Relaxed structures from a DFT study of these cases:
- the reaction Zn* + 2 F* + Hhfac(g) → Zn vacancy + ZnF(hfac)(g) + HF(g) at a top Zn atom (originally bonded to 5 F) on ZnF2(110)
- the vacancy left by removing a top Zn atom (originally bonded to 5 F) and 2 F on ZnF2(110)
- the etch reaction ZnF2(s) + Hhfac(g) → ZnF(hfac)(g) + HF(g) of bulk ZnF2 (P42/mnm)
- the reaction Zn(hfac)* + F* → Zn vacancy + ZnF(hfac)(g) at a top Zn atom (originally bonded to 5 F) on ZnF2(110)
- the reaction Zn* + 2 F* → Zn vacancy + ZnF2(g) at a top Zn atom (originally bonded to 5 F) on ZnF2(110)
- the reaction Zn* + F* + Hhfac(g) → Zn(hfac)* + HF(g) at a top Zn atom (originally bonded to 5 F) on ZnF2(110)
- a top Zn atom (originally bonded to 5 F) carrying 1 hfac (the surface has 1 F fewer) on ZnF2(110)

They can include metastable forms and reference structures, such as a clean host or a free molecule. Learned potentials proposed many of the starting structures, and made any amorphous part.

A slab (C5F101HO2Zn48), relaxed in r2SCAN+rVV10 with the first 40 atoms held:
157
Lattice="13.2354 0 0 6.6177 12.4841 0 0 0 30" pbc="T T F"
F 0.038 0 6
F 6.654 0 6
F 6.655 3.121 6
F 13.273 3.121 6
F 6.655 6.242 6
F 13.272 6.242 6
F 6.656 9.364 6
F 13.272 9.363 6
F 4.474 1.561 6.997
F 11.092 1.561 6.997
F 4.474 4.682 6.997
F 11.091 4.682 6.997
F 4.474 7.803 6.997
F 11.091 7.803 6.997
F 11.091 10.924 6.997
F 17.709 10.924 6.997
Zn 6.56 1.561 7.133
Zn 13.178 1.561 7.133
Zn 6.56 4.682 7.133
Zn 13.178 4.682 7.133
Zn 6.56 7.803 7.133
Zn 13.178 7.803 7.133
Zn 6.56 10.924 7.133
Zn 13.178 10.924 7.133
F 2.024 1.561 7.246
F 8.642 1.561 7.245
F 8.642 4.682 7.246
F 15.259 4.682 7.246
F 8.642 7.803 7.246
F 15.259 7.803 7.245
F 8.642 10.924 7.246
F 15.259 10.924 7.246
Zn 3.267 0 7.312
Zn 9.885 0 7.311
Zn 3.267 3.121 7.311
Zn 9.884 3.121 7.311
Zn 9.884 6.242 7.312
Zn 16.502 6.242 7.311
Zn 9.884 9.363 7.312
Zn 16.502 9.363 7.311
F 6.469 0.001 8.557
F 6.466 3.132 8.55
F 13.086 3.122 8.561
F 6.47 6.24 8.559
F 13.086 6.243 8.562
F 6.466 9.356 8.556
F 13.085 9.363 8.56
F 19.704 12.482 8.557
F 3.391 0.001 9.259
F 10.012 -0.001 9.262
F 3.403 3.133 9.266
F 9.992 3.147 9.271
F 3.404 6.243 9.27
F 9.98 6.231 9.284
F 10 9.341 9.264
F 16.631 9.358 9.268
F 1.318 1.563 10.449
F 7.935 1.551 10.436
F 7.933 10.929 10.448
Zn 9.928 1.562 10.544
Zn 6.609 3.106 10.526
F 7.922 4.688 10.527
F 14.557 4.686 10.457
Zn 6.604 6.249 10.547
F 7.923 7.804 10.503
F 14.554 7.803 10.457
Zn 6.605 9.376 10.545
Zn 9.925 10.925 10.535
F 14.553 10.917 10.458
Zn 13.231 0.005 10.564
F 5.285 1.548 10.637
Zn 3.301 1.564 10.55
Zn 13.23 3.125 10.565
Zn 3.305 4.69 10.574
Zn 9.922 4.688 10.629
Zn 13.228 6.242 10.57
Zn 9.921 7.786 10.595
Zn 16.534 7.8 10.57
Zn 13.224 9.36 10.564
Zn 16.537 10.92 10.557
F 18.522 10.935 10.647
Zn 13.233 12.479 10.565
F 11.918 1.56 10.658
F 5.296 4.684 10.68
F 11.915 4.682 10.672
F 5.289 7.806 10.669
F 11.912 7.8 10.665
F 11.913 10.927 10.655
F 3.224 0.004 11.847
F 9.866 9.393 11.828
F 16.458 12.477 11.848
F 3.215 3.117 11.852
F 9.875 3.077 11.853
F 16.456 6.249 11.879
F 9.883 6.254 11.912
F 16.472 9.362 11.867
F 6.687 3.031 12.519
F 6.674 9.428 12.549
F 0.127 0.007 12.572
F 13.388 3.123 12.569
F 13.384 6.244 12.573
F 6.658 6.279 12.586
F 13.359 9.361 12.568
F 13.355 12.476 12.572
Zn 3.338 0.01 13.799
Zn 3.341 3.122 13.801
Zn 9.984 3.1 13.832
Zn 6.665 4.633 13.79
F 8.671 4.599 13.801
F 4.616 4.678 13.787
Zn 3.337 6.237 13.847
Zn 9.969 9.384 13.78
Zn 16.572 9.358 13.82
Zn 16.57 12.473 13.8
F 11.208 1.523 13.905
F 4.584 1.57 13.933
F 11.205 4.655 13.858
Zn 9.934 6.244 13.925
F 4.599 7.795 13.945
F 11.189 7.84 13.922
Zn 6.663 7.872 13.91
F 8.68 7.887 13.868
F 11.204 10.947 13.906
F 17.815 10.913 13.942
Zn 6.667 1.552 14.014
Zn 13.28 1.567 13.997
Zn 13.264 4.684 13.999
Zn 13.261 7.805 14.002
Zn 6.662 10.947 14.013
Zn 13.279 10.925 13.996
F 8.736 1.54 14.097
F 2.13 1.564 14.108
F 15.372 7.806 14.127
F 8.745 10.936 14.103
F 15.359 10.92 14.105
F 15.392 4.672 14.163
F 13.2 3.123 15.138
F 6.585 3.184 15.093
F 13.215 6.243 15.136
F 6.606 9.359 15.138
F 13.22 9.371 15.138
F 6.583 0.002 15.151
F 13.223 0.012 15.153
O 6.71 6.241 15.178
O 9.529 6.096 15.863
F 9.92 3.228 16.231
F 4.289 5.726 16.291
C 6.659 5.96 16.424
C 9.003 5.343 16.693
C 5.292 6.225 17.066
C 9.916 4.211 17.208
C 7.676 5.413 17.176
F 5.091 7.544 17.154
F 11.163 4.604 17.369
H 7.438 4.958 18.126
F 9.481 3.633 18.323
F 5.16 5.69 18.276

A slab (C5F101HO2Zn48), relaxed in r2SCAN+rVV10 with the first 40 atoms held:
157
Lattice="13.2354 0 0 6.6177 12.4841 0 0 0 30" pbc="T T F"
F 0.038 0 6
F 6.654 0 6
F 6.655 3.121 6
F 13.273 3.121 6
F 6.655 6.242 6
F 13.272 6.242 6
F 6.656 9.364 6
F 13.272 9.363 6
F 4.474 1.561 6.997
F 11.092 1.561 6.997
F 4.474 4.682 6.997
F 11.091 4.682 6.997
F 4.474 7.803 6.997
F 11.091 7.803 6.997
F 11.091 10.924 6.997
F 17.709 10.924 6.997
Zn 6.56 1.561 7.133
Zn 13.178 1.561 7.133
Zn 6.56 4.682 7.133
Zn 13.178 4.682 7.133
Zn 6.56 7.803 7.133
Zn 13.178 7.803 7.133
Zn 6.56 10.924 7.133
Zn 13.178 10.924 7.133
F 2.024 1.561 7.246
F 8.642 1.561 7.245
F 8.642 4.682 7.246
F 15.259 4.682 7.246
F 8.642 7.803 7.246
F 15.259 7.803 7.245
F 8.642 10.924 7.246
F 15.259 10.924 7.246
Zn 3.267 0 7.312
Zn 9.885 0 7.311
Zn 3.267 3.121 7.311
Zn 9.884 3.121 7.311
Zn 9.884 6.242 7.312
Zn 16.502 6.242 7.311
Zn 9.884 9.363 7.312
Zn 16.502 9.363 7.311
F 6.456 3.144 8.541
F 6.46 9.339 8.544
F 6.466 0 8.551
F 13.085 0.002 8.551
F 13.08 3.126 8.551
F 6.466 6.242 8.563
F 13.085 6.242 8.555
F 13.087 9.36 8.556
F 10.005 0.003 9.261
F 3.424 3.132 9.266
F 9.98 3.156 9.269
F 3.441 6.239 9.268
F 9.955 6.264 9.292
F 9.969 9.326 9.291
F 16.654 9.354 9.268
F 10.012 12.463 9.262
F 7.934 1.54 10.398
F 1.32 1.577 10.431
F 14.571 4.682 10.426
F 14.572 7.797 10.431
F 7.928 10.948 10.425
F 14.563 10.913 10.439
Zn 3.302 1.557 10.545
Zn 9.92 1.563 10.546
Zn 6.612 3.087 10.498
Zn 13.228 3.13 10.548
Zn 6.604 6.24 10.549
Zn 6.611 9.399 10.5
Zn 13.229 0.02 10.562
F 5.289 1.544 10.613
F 11.904 1.575 10.642
Zn 3.311 4.68 10.563
F 7.897 4.694 10.552
Zn 9.923 4.701 10.602
Zn 13.234 6.241 10.553
F 7.896 7.786 10.588
Zn 16.547 7.803 10.558
Zn 13.229 9.353 10.556
Zn 9.922 10.907 10.596
Zn 16.537 10.926 10.566
F 18.515 10.952 10.596
Zn 13.228 12.466 10.558
F 5.312 4.688 10.732
F 11.917 4.687 10.658
F 5.31 7.786 10.725
Zn 9.923 7.802 10.689
F 11.919 7.796 10.667
F 11.917 10.911 10.658
F 3.221 0.034 11.835
F 9.8 3.091 11.84
F 3.27 3.131 11.869
F 9.839 6.203 11.911
F 16.486 6.244 11.862
F 9.815 9.4 11.909
F 16.513 9.353 11.872
F 16.461 12.483 11.86
F 6.708 2.959 12.486
F 13.396 3.122 12.537
F 13.461 6.223 12.542
F 13.453 9.36 12.542
F 6.619 9.536 12.476
F 0.075 0.045 12.565
F 13.388 12.481 12.557
F 6.593 6.216 12.761
F 11.238 7.809 13.62
Zn 6.663 4.496 13.726
Zn 6.66 7.985 13.696
Zn 3.355 -0.001 13.803
Zn 9.956 0.002 13.818
Zn 3.345 3.12 13.827
Zn 9.949 3.125 13.807
F 11.206 4.616 13.764
Zn 3.311 6.246 13.809
F 8.599 7.769 13.772
Zn 16.583 9.365 13.829
F 11.23 10.979 13.76
F 4.6 1.579 13.943
F 11.196 1.559 13.906
Zn 13.239 7.797 13.94
Zn 6.669 1.492 14.035
Zn 13.284 1.579 13.986
F 8.639 4.642 13.955
F 4.634 4.72 13.987
Zn 13.255 4.674 13.955
Zn 9.983 6.264 13.952
F 4.632 7.76 13.979
Zn 9.952 9.353 13.95
Zn 13.261 10.902 13.969
F 17.818 10.919 13.963
Zn 6.674 10.995 14.044
F 8.698 10.991 13.976
F 2.141 1.562 14.088
F 8.741 1.564 14.123
F 15.393 4.68 14.114
F 15.382 7.817 14.128
F 15.362 10.918 14.096
F 13.279 3.136 15.109
F 6.582 3.152 15.074
F 13.157 6.237 15.091
F 6.594 9.322 15.055
F 13.15 9.342 15.108
F 13.19 0.05 15.17
F 13.265 12.437 15.154
O 9.982 6.303 15.88
O 9.976 9.185 15.868
F 11.244 4.193 16.74
F 11.187 11.329 16.724
C 10.821 6.529 16.79
C 10.815 8.983 16.779
C 11.269 7.758 17.264
C 11.313 5.27 17.532
C 11.295 10.252 17.513
F 12.559 10.164 17.934
F 12.567 5.384 17.976
H 11.994 7.762 18.065
F 10.519 5.041 18.596
F 10.517 10.461 18.592

A slab (C5F101HO2Zn48), relaxed in r2SCAN+rVV10 with the first 40 atoms held:
157
Lattice="13.2354 0 0 6.6177 12.4841 0 0 0 30" pbc="T T F"
F 0.038 0 6
F 6.654 0 6
F 6.655 3.121 6
F 13.273 3.121 6
F 6.655 6.242 6
F 13.272 6.242 6
F 6.656 9.364 6
F 13.272 9.363 6
F 4.474 1.561 6.997
F 11.092 1.561 6.997
F 4.474 4.682 6.997
F 11.091 4.682 6.997
F 4.474 7.803 6.997
F 11.091 7.803 6.997
F 11.091 10.924 6.997
F 17.709 10.924 6.997
Zn 6.56 1.561 7.133
Zn 13.178 1.561 7.133
Zn 6.56 4.682 7.133
Zn 13.178 4.682 7.133
Zn 6.56 7.803 7.133
Zn 13.178 7.803 7.133
Zn 6.56 10.924 7.133
Zn 13.178 10.924 7.133
F 2.024 1.561 7.246
F 8.642 1.561 7.245
F 8.642 4.682 7.246
F 15.259 4.682 7.246
F 8.642 7.803 7.246
F 15.259 7.803 7.245
F 8.642 10.924 7.246
F 15.259 10.924 7.246
Zn 3.267 0 7.312
Zn 9.885 0 7.311
Zn 3.267 3.121 7.311
Zn 9.884 3.121 7.311
Zn 9.884 6.242 7.312
Zn 16.502 6.242 7.311
Zn 9.884 9.363 7.312
Zn 16.502 9.363 7.311
F 6.464 3.099 8.544
F 13.075 9.386 8.54
F 13.077 0 8.55
F 13.085 3.117 8.555
F 6.474 6.243 8.557
F 13.088 6.242 8.556
F 6.461 9.369 8.553
F 13.079 12.483 8.553
F 9.964 0.022 9.27
F 3.414 3.108 9.268
F 9.966 3.132 9.292
F 3.385 6.245 9.263
F 9.995 6.219 9.285
F 10.041 9.354 9.268
F 16.592 9.377 9.268
F 10.058 12.479 9.267
F 1.333 1.55 10.427
F 14.562 4.667 10.443
F 14.561 7.784 10.402
F 7.944 10.93 10.423
Zn 6.599 -0.001 10.534
Zn 6.607 3.155 10.501
F 7.929 4.701 10.471
F 7.931 7.823 10.465
Zn 13.228 9.329 10.496
Zn 9.928 10.919 10.546
F 14.521 10.942 10.519
Zn 19.849 12.483 10.546
F 7.894 1.539 10.555
Zn 3.307 1.56 10.564
Zn 9.921 1.579 10.598
Zn 13.226 3.11 10.554
Zn 3.301 4.683 10.562
F 5.278 4.704 10.591
Zn 13.226 6.224 10.567
Zn 6.61 6.264 10.566
F 5.278 7.828 10.633
Zn 9.921 7.783 10.597
F 11.918 7.79 10.63
Zn 16.537 7.802 10.567
Zn 6.611 9.376 10.554
Zn 16.535 10.928 10.55
F 18.519 10.932 10.641
F 5.305 1.534 10.712
F 11.914 1.55 10.654
Zn 9.918 4.684 10.693
F 11.916 4.666 10.668
F 11.938 10.936 10.741
F 9.878 9.405 11.847
F 16.434 12.453 11.842
F 3.243 0 11.861
F 3.281 3.113 11.873
F 9.815 3.072 11.915
F 16.469 6.24 11.867
F 9.864 6.287 11.91
F 16.433 9.369 11.866
F 13.454 3.077 12.537
F 6.6 3.232 12.475
F 13.417 9.24 12.476
F 6.703 9.411 12.55
F 6.778 12.46 12.539
F 13.44 6.241 12.561
F 6.618 6.298 12.56
F 13.279 12.471 12.764
F 11.264 4.677 13.629
F 11.21 1.511 13.75
Zn 6.681 1.734 13.735
Zn 13.288 10.753 13.722
Zn 3.322 0.003 13.81
Zn 9.977 0.005 13.802
Zn 3.362 3.126 13.83
F 8.649 4.68 13.75
Zn 3.34 6.241 13.824
F 11.257 7.879 13.794
Zn 9.984 9.359 13.816
Zn 16.554 9.36 13.823
Zn 13.261 1.547 13.949
F 4.563 7.81 13.918
F 8.629 1.434 14.015
F 4.653 1.507 13.988
Zn 9.963 3.149 13.954
F 4.584 4.674 13.974
Zn 13.252 4.652 13.952
Zn 6.683 4.755 14.029
Zn 9.967 6.224 13.96
Zn 13.266 7.739 14.027
Zn 6.673 7.828 13.991
F 8.72 7.863 13.968
Zn 6.668 10.919 13.98
F 17.778 10.91 13.96
F 11.278 10.981 13.981
F 2.17 1.583 14.114
F 15.356 4.681 14.103
F 15.349 7.802 14.142
F 8.794 10.914 14.106
F 15.29 10.952 14.078
F 6.608 3.089 15.066
F 13.162 3.092 15.104
F 6.578 9.382 15.128
F 13.269 9.411 15.059
F 6.676 12.482 15.092
F 13.174 6.191 15.152
F 6.577 6.289 15.161
O 9.98 3.163 15.873
O 10.053 6.071 15.884
F 11.204 1.022 16.701
F 11.425 8.137 16.736
C 10.82 3.365 16.784
C 10.88 5.823 16.793
C 11.294 4.58 17.27
C 11.282 2.087 17.514
C 11.406 7.065 17.541
F 12.533 2.17 17.973
F 12.635 6.899 18.039
H 12.018 4.559 18.07
F 10.473 1.851 18.564
F 10.582 7.345 18.568

A slab (C5F101HO2Zn48), relaxed in r2SCAN+rVV10 with the first 40 atoms held:
157
Lattice="13.2354 0 0 6.6177 12.4841 0 0 0 30" pbc="T T F"
F 0.038 0 6
F 6.654 0 6
F 6.655 3.121 6
F 13.273 3.121 6
F 6.655 6.242 6
F 13.272 6.242 6
F 6.656 9.364 6
F 13.272 9.363 6
F 4.474 1.561 6.997
F 11.092 1.561 6.997
F 4.474 4.682 6.997
F 11.091 4.682 6.997
F 4.474 7.803 6.997
F 11.091 7.803 6.997
F 11.091 10.924 6.997
F 17.709 10.924 6.997
Zn 6.56 1.561 7.133
Zn 13.178 1.561 7.133
Zn 6.56 4.682 7.133
Zn 13.178 4.682 7.133
Zn 6.56 7.803 7.133
Zn 13.178 7.803 7.133
Zn 6.56 10.924 7.133
Zn 13.178 10.924 7.133
F 2.024 1.561 7.246
F 8.642 1.561 7.245
F 8.642 4.682 7.246
F 15.259 4.682 7.246
F 8.642 7.803 7.246
F 15.259 7.803 7.245
F 8.642 10.924 7.246
F 15.259 10.924 7.246
Zn 3.267 0 7.312
Zn 9.885 0 7.311
Zn 3.267 3.121 7.311
Zn 9.884 3.121 7.311
Zn 9.884 6.242 7.312
Zn 16.502 6.242 7.311
Zn 9.884 9.363 7.312
Zn 16.502 9.363 7.311
F 13.087 6.245 8.542
F 13.069 0.005 8.555
F 6.459 3.115 8.559
F 13.074 3.12 8.552
F 6.457 6.242 8.56
F 6.458 9.362 8.558
F 13.093 9.368 8.554
F 13.076 12.48 8.563
F 3.424 0.006 9.26
F 10.012 0 9.268
F 3.412 3.113 9.264
F 10.016 3.137 9.271
F 3.389 6.254 9.266
F 10.023 6.252 9.284
F 10.03 9.329 9.267
F 16.624 9.367 9.27
F 1.324 1.553 10.431
F 7.935 1.559 10.439
F 7.93 4.682 10.442
F 14.565 4.664 10.401
F 7.926 10.935 10.408
Zn 13.235 3.112 10.544
Zn 3.312 4.682 10.548
Zn 13.237 6.229 10.509
F 7.938 7.798 10.466
F 14.556 7.819 10.476
Zn 13.235 9.374 10.547
Zn 9.921 10.918 10.514
F 14.557 10.923 10.457
Zn 6.616 0.005 10.558
Zn 3.31 1.562 10.565
Zn 9.924 1.567 10.552
Zn 6.62 3.125 10.56
Zn 9.921 4.698 10.6
Zn 6.619 6.243 10.562
F 11.938 7.809 10.647
Zn 16.548 7.812 10.569
Zn 6.625 9.363 10.556
Zn 16.546 10.925 10.569
Zn 19.847 12.483 10.558
F 5.298 1.563 10.692
F 11.912 1.556 10.677
F 5.293 4.678 10.667
F 11.92 4.671 10.669
F 5.293 7.807 10.669
Zn 9.934 7.776 10.654
F 11.921 10.919 10.695
F 18.527 10.926 10.67
F 9.762 9.421 11.818
F 9.833 12.476 11.84
F 9.832 0.002 11.863
F 3.213 3.127 11.856
F 9.822 3.104 11.859
F 9.803 6.2 11.922
F 16.466 6.239 11.853
F 16.47 9.37 11.88
F 13.415 3.081 12.545
F 13.473 6.166 12.482
F 6.788 0.014 12.562
F 6.782 3.132 12.566
F 6.703 6.241 12.567
F 6.709 9.38 12.559
F 13.449 9.43 12.604
F 6.768 12.474 12.567
F 11.299 7.851 13.311
Zn 9.969 0.009 13.813
Zn 3.376 3.118 13.807
Zn 9.974 3.145 13.812
F 11.257 4.676 13.808
Zn 3.351 6.236 13.802
Zn 13.257 7.747 13.762
Zn 10.023 9.336 13.772
Zn 16.575 9.361 13.842
Zn 9.963 12.472 13.788
F 4.6 1.544 13.862
F 11.215 1.572 13.896
Zn 13.311 4.623 13.924
F 4.606 4.682 13.91
F 11.244 10.91 13.871
F 17.805 10.932 13.935
Zn 13.298 1.54 13.998
Zn 6.681 1.576 13.978
Zn 6.715 4.696 14.004
Zn 10.062 6.299 13.983
F 4.561 7.798 13.974
Zn 6.688 7.805 13.976
F 8.758 7.847 13.954
F 15.315 7.797 14.034
Zn 6.687 10.912 13.992
Zn 13.295 10.946 13.982
F 2.154 1.561 14.121
F 8.763 1.559 14.137
F 15.387 4.675 14.126
F 8.79 10.911 14.123
F 15.343 10.921 14.144
F 8.797 4.697 14.153
F 13.196 6.237 15.01
F 6.54 0.004 15.118
F 6.588 3.124 15.126
F 13.217 3.112 15.124
F 6.641 6.26 15.134
F 6.596 9.356 15.126
F 19.84 12.468 15.134
O 13.013 9.237 15.214
O 10.701 7.404 15.676
C 13.162 8.927 16.457
F 15.509 9.185 16.512
F 10.517 4.974 16.596
C 11.447 7.158 16.637
F 14.31 10.925 16.997
C 14.366 9.601 17.127
C 12.461 7.992 17.177
C 11.225 5.813 17.366
F 12.368 5.219 17.699
H 12.829 7.743 18.161
F 14.487 9.307 18.421
F 10.524 6.034 18.49

A molecule (C5F7HO2Zn), relaxed in r2SCAN+rVV10:
16
C5F7HO2Zn
Zn 0.803 -1.211 2.164
F 1.342 -2.024 3.609
O 1.27 -1.428 0.313
C 0.759 -0.735 -0.613
C 1.309 -1.097 -2.003
F 1.131 -2.4 -2.24
F 2.62 -0.836 -2.05
F 0.712 -0.408 -2.983
C -0.192 0.277 -0.504
C -0.724 0.667 0.723
C -1.769 1.795 0.76
F -2.034 2.286 -0.456
F -1.328 2.797 1.527
F -2.911 1.336 1.283
O -0.46 0.206 1.869
H -0.527 0.775 -1.398
